Relaxed crystal structures

ScIn3O3 (P4/mmm), relaxed in r2SCAN:
{"group": "P4/mmm", "cell": {"a": 3.107, "c": 11.479}, "sites": [["Sc", "1a", 0, 0, 0], ["In", "1b", 0, 0, 0.5], ["In", "2h", 0.5, 0.5, 0.2614], ["O", "1c", 0.5, 0.5, 0], ["O", "2g", 0, 0, 0.1807]]}

ScIn3O3 (P-31m), relaxed in r2SCAN:
{"group": "P-31m", "cell": {"a": 5.598, "c": 9.101}, "sites": [["Sc", "2c", "1/3", "2/3", 0], ["O", "6k", 0.3883, 0, 0.1371], ["In", "6k", 0.6768, 0, 0.3092]]}

ScIn3O3 (P3), relaxed in r2SCAN:
{"group": "P3", "cell": {"a": 5.451, "c": 49.237}, "sites": [["O", "3d", 0.3675, 0.332, 0], ["O", "3d", 0.2975, 0.0012, 0.0502], ["O", "3d", 0.0314, 0.6585, 0.0999], ["O", "3d", 0.9656, 0.3337, 0.1472], ["O", "3d", 0.7025, 0.0006, 0.1945], ["O", "3d", 0.6307, 0.6665, 0.2417], ["O", "3d", 0.3677, 0.3316, 0.2888], ["O", "3d", 0.3022, -0.002, 0.3359], ["O", "3d", 0.0391, 0.6641, 0.3846], ["O", "3d", 0.9631, 0.3312, 0.4345], ["O", "3d", 0.7018, 0.0012, 0.4848], ["In", "1a", 0, 0, 0.0191], ["In", "1c", "2/3", "1/3", 0.0317], ["In", "1b", "1/3", "2/3", 0.068], ["In", "1a", 0, 0, 0.0824], ["Sc", "1c", "2/3", "1/3", 0.1171], ["Sc", "1b", "1/3", "2/3", 0.1302], ["Sc", "1a", 0, 0, 0.1641], ["Sc", "1c", "2/3", "1/3", 0.1777], ["Sc", "1b", "1/3", "2/3", 0.2114], ["Sc", "1a", 0, 0, 0.2249], ["Sc", "1c", "2/3", "1/3", 0.2585], ["Sc", "1b", "1/3", "2/3", 0.2721], ["Sc", "1a", 0, 0, 0.306], ["Sc", "1c", "2/3", "1/3", 0.3191], ["Sc", "1b", "1/3", "2/3", 0.3536], ["In", "1a", 0, 0, 0.3675], ["In", "1c", "2/3", "1/3", 0.4026], ["In", "1b", "1/3", "2/3", 0.4167], ["In", "1a", 0, 0, 0.4533], ["In", "1c", "2/3", "1/3", 0.4658], ["In", "1b", "1/3", "2/3", 0.5048], ["In", "1a", 0, 0, 0.5177], ["In", "1c", "2/3", "1/3", 0.5419], ["In", "3d", 0.3235, -0.0097, 0.5946], ["In", "3d", 0.6667, 0.0011, 0.6531], ["In", "1a", 0, 0, 0.7121], ["In", "1b", "1/3", "2/3", 0.7115], ["In", "1c", "2/3", "1/3", 0.7135], ["In", "3d", 0.3327, -0.0015, 0.7716], ["In", "3d", 0.6672, -0.0002, 0.8313], ["In", "3d", 0.343, 0.0005, 0.8903], ["In", "1a", 0, 0, 0.9434], ["In", "1c", "2/3", "1/3", 0.9672], ["In", "1b", "1/3", "2/3", 0.9801]]}

ScIn3O3 (C2/m), relaxed in r2SCAN:
{"group": "C2/m", "cell": {"a": 107.748, "b": 3.213, "c": 6.817, "beta": 91.5}, "sites": [["In", "4i", 0.0145, 0, 0.7637], ["In", "4i", 0.568, 0, 0.5414], ["In", "4i", 0.5389, 0, 0.0149], ["In", "4i", 0.1219, 0, 0.3128], ["In", "4i", 0.0922, 0, 0.7939], ["Sc", "4i", 0.5159, 0, 0.2655], ["Sc", "4i", 0.0693, 0, 0.0452], ["Sc", "4i", 0.0376, 0, 0.5132], ["Sc", "4i", 0.6224, 0, 0.8104], ["Sc", "4i", 0.5912, 0, 0.2906], ["O", "4i", 0.0221, 0, 0.0567], ["O", "4i", 0.0171, 0, 0.4539], ["O", "4i", 0.4975, 0, 0.2208], ["O", "4i", 0.5756, 0, 0.8346], ["O", "4i", 0.5706, 0, 0.2326], ["O", "4i", 0.051, 0, -0.0007], ["O", "4i", 0.5313, 0, 0.7218], ["O", "4i", 0.5363, 0, 0.3247], ["O", "4i", 0.0559, 0, 0.5573], ["O", "4i", 0.127, 0, 0.6216], ["O", "4i", 0.1256, 0, 0.0045], ["O", "4i", 0.6042, 0, 0.7833], ["O", "4i", 0.0849, 0, 0.4997], ["O", "4i", 0.0896, 0, 0.1032], ["O", "4i", 0.6096, 0, 0.3223], ["In", "4i", 0.1482, 0, 0.1072], ["In", "4i", 0.1486, 0, 0.5613], ["In", "4i", 0.674, 0, 0.36], ["In", "4i", 0.6685, 0, 0.8467], ["In", "4i", 0.1932, 0, 0.0788], ["In", "4i", 0.1953, 0, 0.6232], ["In", "4i", 0.7151, 0, 0.3507], ["In", "4i", 0.7179, 0, 0.8746], ["In", "4i", 0.2398, 0, 0.1331], ["In", "4i", 0.238, 0, 0.6057]]}

ScInO3 (C2/m), relaxed in r2SCAN:
{"group": "C2/m", "cell": {"a": 11.966, "b": 3.217, "c": 6.832, "beta": 106.11}, "sites": [["In", "4i", 0.1362, 0, 0.824], ["Sc", "4i", 0.3516, 0, 0.6684], ["O", "4i", 0.2072, 0, 0.1485], ["O", "4i", 0.4768, 0, 0.2104], ["O", "4i", 0.8399, 0, 0.4753]]}

ScIn3O3 (R3), relaxed in r2SCAN:
{"group": "R3", "cell": {"a": 5.412, "c": 154.309}, "sites": [["O", "9b", 0.6327, 0.6678, 0], ["O", "9b", 0.703, -0.0005, 0.0161], ["O", "9b", 0.9693, 0.3418, 0.0321], ["O", "9b", 0.0338, 0.6662, 0.0473], ["O", "9b", 0.298, -0.0005, 0.0625], ["O", "9b", 0.3688, 0.3335, 0.0776], ["O", "9b", 0.6328, 0.6684, 0.0928], ["O", "9b", 0.6975, 0.0022, 0.1079], ["O", "9b", 0.9614, 0.336, 0.1235], ["O", "9b", 0.0366, 0.668, 0.1396], ["O", "9b", 0.2983, -0.0014, 0.1558], ["In", "3a", 0, 0, 0.0061], ["In", "3a", 0, 0, 0.3436], ["In", "3a", 0, 0, 0.6886], ["In", "3a", 0, 0, 0.0264], ["Sc", "3a", 0, 0, 0.371], ["Sc", "3a", 0, 0, 0.7085], ["Sc", "3a", 0, 0, 0.0528], ["Sc", "3a", 0, 0, 0.3904], ["Sc", "3a", 0, 0, 0.7346], ["Sc", "3a", 0, 0, 0.0722], ["Sc", "3a", 0, 0, 0.4164], ["Sc", "3a", 0, 0, 0.754], ["Sc", "3a", 0, 0, 0.0983], ["Sc", "3a", 0, 0, 0.4358], ["Sc", "3a", 0, 0, 0.7803], ["In", "3a", 0, 0, 0.118], ["In", "3a", 0, 0, 0.4628], ["In", "3a", 0, 0, 0.8005], ["In", "3a", 0, 0, 0.1456], ["In", "3a", 0, 0, 0.483], ["In", "3a", 0, 0, 0.8288], ["In", "3a", 0, 0, 0.1659], ["In", "3a", 0, 0, 0.5204], ["In", "3a", 0, 0, 0.8481], ["In", "3a", 0, 0, 0.1848], ["In", "3a", 0, 0, 0.5396], ["In", "3a", 0, 0, 0.8687], ["In", "3a", 0, 0, 0.2117], ["In", "3a", 0, 0, 0.5593], ["In", "3a", 0, 0, 0.8892], ["In", "3a", 0, 0, 0.2334], ["In", "3a", 0, 0, 0.5796], ["In", "3a", 0, 0, 0.9095], ["In", "3a", 0, 0, 0.2557], ["In", "3a", 0, 0, 0.6], ["In", "3a", 0, 0, 0.9298], ["In", "3a", 0, 0, 0.2774], ["In", "3a", 0, 0, 0.6204], ["In", "3a", 0, 0, 0.9496], ["In", "3a", 0, 0, 0.3044], ["In", "3a", 0, 0, 0.6411], ["In", "3a", 0, 0, 0.9687], ["In", "3a", 0, 0, 0.3233], ["In", "3a", 0, 0, 0.6603]]}

ScIn3O3 (R-3), relaxed in r2SCAN:
{"group": "R-3", "cell": {"a": 5.385, "c": 32.737}, "sites": [["Sc", "6c", 0, 0, 0.3419], ["O", "18f", 0.3699, 0.3466, 0.0366], ["In", "6c", 0, 0, 0.0657], ["In", "6c", 0, 0, 0.7519], ["In", "6c", 0, 0, 0.1575]]}

ScIn3O3 (P-3), relaxed in r2SCAN:
{"group": "P-3", "cell": {"a": 5.458, "c": 44.98}, "sites": [["O", "6g", 0.3688, 0.3329, 0.0258], ["O", "6g", 0.2985, -0.0005, 0.0774], ["O", "6g", 0.0394, 0.6748, 0.1292], ["O", "6g", 0.963, 0.3329, 0.1836], ["O", "6g", 0.7028, 0.0019, 0.2385], ["Sc", "2d", "1/3", "2/3", 0.0074], ["Sc", "2c", 0, 0, 0.0442], ["Sc", "2d", "2/3", "1/3", 0.059], ["Sc", "2d", "1/3", "2/3", 0.0961], ["Sc", "2c", 0, 0, 0.1104], ["In", "2d", "2/3", "1/3", 0.1485], ["In", "2d", "1/3", "2/3", 0.1641], ["In", "2c", 0, 0, 0.2034], ["In", "2d", "2/3", "1/3", 0.218], ["In", "2d", "1/3", "2/3", 0.2597], ["In", "2c", 0, 0, 0.273], ["In", "2d", "1/3", "2/3", 0.3259], ["In", "2c", 0, 0, 0.3392], ["In", "2d", "2/3", "1/3", 0.3424], ["In", "6g", 0.3308, -0.0031, 0.4031], ["In", "6g", 0.6663, 0.0015, 0.4672]]}

ScIn3O3 (C2/m), relaxed in r2SCAN:
{"group": "C2/m", "cell": {"a": 16.665, "b": 3.122, "c": 11.677, "beta": 119.75}, "sites": [["Sc", "4i", 0.0235, 0, 0.1751], ["O", "4i", 0.4219, 0, 0.1272], ["O", "4i", 0.5884, 0, 0.1424], ["O", "4i", 1.0738, 0, 0.3664], ["In", "4i", 0.3722, 0, 0.2701], ["In", "4i", 0.6613, 0, 0.4948], ["In", "4i", 0.6877, 0, 0.0802]]}

Tl3ScO3 (C2/m), relaxed in r2SCAN:
{"group": "C2/m", "cell": {"a": 20.052, "b": 3.237, "c": 11.4, "beta": 125.88}, "sites": [["Sc", "4i", -0.0283, 0, 0.1284], ["O", "4i", 0.3918, 0, 0.0118], ["O", "4i", 0.5559, 0, 0.2069], ["O", "4i", 0.9579, 0, 0.2857], ["Tl", "4i", 0.3392, 0, 0.1666], ["Tl", "4i", 0.5723, 0, 0.4452], ["Tl", "4i", 0.6832, 0, 0.2403]]}

ScIn3O3 (P31m), relaxed in r2SCAN:
{"group": "P31m", "cell": {"a": 5.583, "c": 17.561}, "sites": [["Sc", "1a", 0, 0, 0], ["O", "3c", 0.2983, 0, 0.0777], ["Sc", "3c", 0.6624, 0, 0.1389], ["O", "1a", 0, 0, 0.2012], ["O", "2b", "1/3", "2/3", 0.1961], ["In", "1a", 0, 0, 0.3257], ["In", "2b", "1/3", "2/3", 0.3259], ["In", "3c", 0.3321, 0, 0.4984], ["In", "1a", 0, 0, 0.6679], ["In", "2b", "1/3", "2/3", 0.6656], ["O", "1a", 0, 0, 0.7913], ["O", "2b", "1/3", "2/3", 0.7942], ["In", "3c", 0.3409, 0, 0.8576], ["O", "3c", 0.6928, 0, 0.9232]]}

ScIn3O3 (P1), relaxed in r2SCAN:
{"group": "P1", "cell": {"a": 5.444, "b": 5.435, "c": 50.259, "alpha": 88.6, "beta": 91.98, "gamma": 119.96}, "sites": [["O", "1a", 0.633, 0.668, 0], ["O", "1a", 0.3325, 0.9646, 0.0002], ["O", "1a", 0.0367, 0.3675, 0.0001], ["O", "1a", 0.7173, -0.0055, 0.0494], ["O", "1a", 0.0144, 0.6984, 0.0494], ["O", "1a", 0.3105, 0.2919, 0.0494], ["O", "1a", 0.9965, 0.3324, 0.0982], ["O", "1a", 0.6861, 0.6183, 0.0982], ["O", "1a", 0.4004, 0.0219, 0.0982], ["O", "1a", 0.0749, 0.6529, 0.1447], ["O", "1a", 0.3743, 0.3545, 0.1447], ["O", "1a", 0.6726, 0.9525, 0.1448], ["O", "1a", 0.351, -0.0179, 0.1911], ["O", "1a", 0.054, 0.281, 0.1911], ["O", "1a", 0.7554, 0.6851, 0.1911], ["O", "1a", 0.4356, 0.3122, 0.2374], ["O", "1a", 0.7329, 0.0142, 0.2374], ["O", "1a", 1.0306, 0.6094, 0.2375], ["O", "1a", 0.7116, 0.643, 0.2837], ["O", "1a", 0.4108, 0.9388, 0.2837], ["O", "1a", 0.1152, 0.3422, 0.2837], ["O", "1a", 0.7899, -0.0272, 0.33], ["O", "1a", 1.0899, 0.666, 0.33], ["O", "1a", 0.3965, 0.2728, 0.33], ["O", "1a", 1.0664, 0.3024, 0.3778], ["O", "1a", 0.7696, 0.5919, 0.3778], ["O", "1a", 0.4801, 0.0054, 0.3778], ["O", "1a", 0.1559, 0.6299, 0.4269], ["O", "1a", 0.4509, 0.3306, 0.4269], ["O", "1a", 0.7501, 0.9253, 0.4269], ["O", "1a", 0.4309, -0.0437, 0.4764], ["O", "1a", 0.1349, 0.2571, 0.4764], ["O", "1a", 0.8333, 0.6596, 0.4762], ["In", "1a", 0.0052, -0.0023, 0.0186], ["In", "1a", 0.3426, 0.6635, 0.0315], ["In", "1a", 0.6854, 0.3268, 0.067], ["In", "1a", 0.023, -0.0077, 0.0809], ["Sc", "1a", 0.3655, 0.6557, 0.1152], ["Sc", "1a", 0.7027, 0.3217, 0.1279], ["Sc", "1a", 0.045, -0.0148, 0.1614], ["Sc", "1a", 0.3824, 0.6508, 0.1746], ["Sc", "1a", 0.7246, 0.3144, 0.2077], ["Sc", "1a", 0.0619, -0.0197, 0.2209], ["Sc", "1a", 0.4041, 0.6438, 0.254], ["Sc", "1a", 0.7415, 0.3094, 0.2673], ["Sc", "1a", 0.0838, -0.027, 0.3006], ["Sc", "1a", 0.421, 0.6389, 0.3135], ["Sc", "1a", 0.7634, 0.3024, 0.3474], ["In", "1a", 0.1009, -0.0321, 0.361], ["In", "1a", 0.4435, 0.6314, 0.3957], ["In", "1a", 0.7809, 0.2972, 0.4093], ["In", "1a", 0.1238, -0.0395, 0.445], ["In", "1a", 0.461, 0.6259, 0.4579], ["In", "1a", 0.8052, 0.2895, 0.4955], ["In", "1a", 0.1409, -0.0469, 0.5073], ["In", "1a", 0.8094, 0.2769, 0.5539], ["In", "1a", 0.1418, -0.0614, 0.5652], ["In", "1a", 0.4776, 0.6072, 0.5678], ["In", "1a", 0.8332, 0.2559, 0.6161], ["In", "1a", 0.5036, 0.5853, 0.6269], ["In", "1a", 0.179, 0.9277, 0.6264], ["In", "1a", 0.8304, -0.1164, 0.6783], ["In", "1a", 0.1354, 0.522, 0.6765], ["In", "1a", 0.1524, 0.8048, 0.7319], ["In", "1a", 0.8171, 0.1346, 0.7419], ["In", "1a", 0.4829, 0.46, 0.724], ["In", "1a", 0.1119, 0.8799, 0.7929], ["In", "1a", 0.7764, 0.2155, 0.802], ["In", "1a", 0.442, 0.5481, 0.7837], ["In", "1a", 0.3315, 0.6581, 0.8473], ["In", "1a", 0.9977, -0.0106, 0.8501], ["In", "1a", 0.6637, 0.3253, 0.8613], ["In", "1a", -0.0236, 0.0128, 0.9087], ["In", "1a", 0.3127, 0.6785, 0.9105], ["In", "1a", 0.6486, 0.3423, 0.9229], ["In", "1a", 0.3247, 0.6703, 0.969], ["In", "1a", 0.6625, 0.3343, 0.9811]]}

ScIn3O3 (Cm), relaxed in r2SCAN:
{"group": "Cm", "cell": {"a": 5.539, "b": 9.603, "c": 9.508, "beta": 90.13}, "sites": [["Sc", "4b", 0, 0.1633, 0], ["In", "2a", 0.1668, 0, 0.6522], ["In", "2a", 0.5081, 0, 0.9989], ["In", "4b", 0.1729, 0.3342, 0.6525], ["In", "4b", 0.3356, 0.167, 0.3418], ["O", "2a", 0.1674, 0, 0.8817], ["O", "2a", 0.8483, 0, 0.1035], ["O", "4b", 0.1735, 0.3274, 0.881], ["O", "4b", 0.3333, 0.171, 0.1111]]}

ScIn3O3 (P-3m1), relaxed in r2SCAN:
{"group": "P-3m1", "cell": {"a": 3.206, "c": 26.142}, "sites": [["Sc", "2d", "1/3", "2/3", 0.1274], ["In", "1a", 0, 0, 0], ["In", "1b", 0, 0, 0.5], ["In", "2d", "1/3", "2/3", 0.6281], ["In", "2d", "1/3", "2/3", 0.7479], ["O", "2c", 0, 0, 0.0891], ["O", "2d", "1/3", "2/3", 0.5432], ["O", "2d", "1/3", "2/3", 0.8311]]}
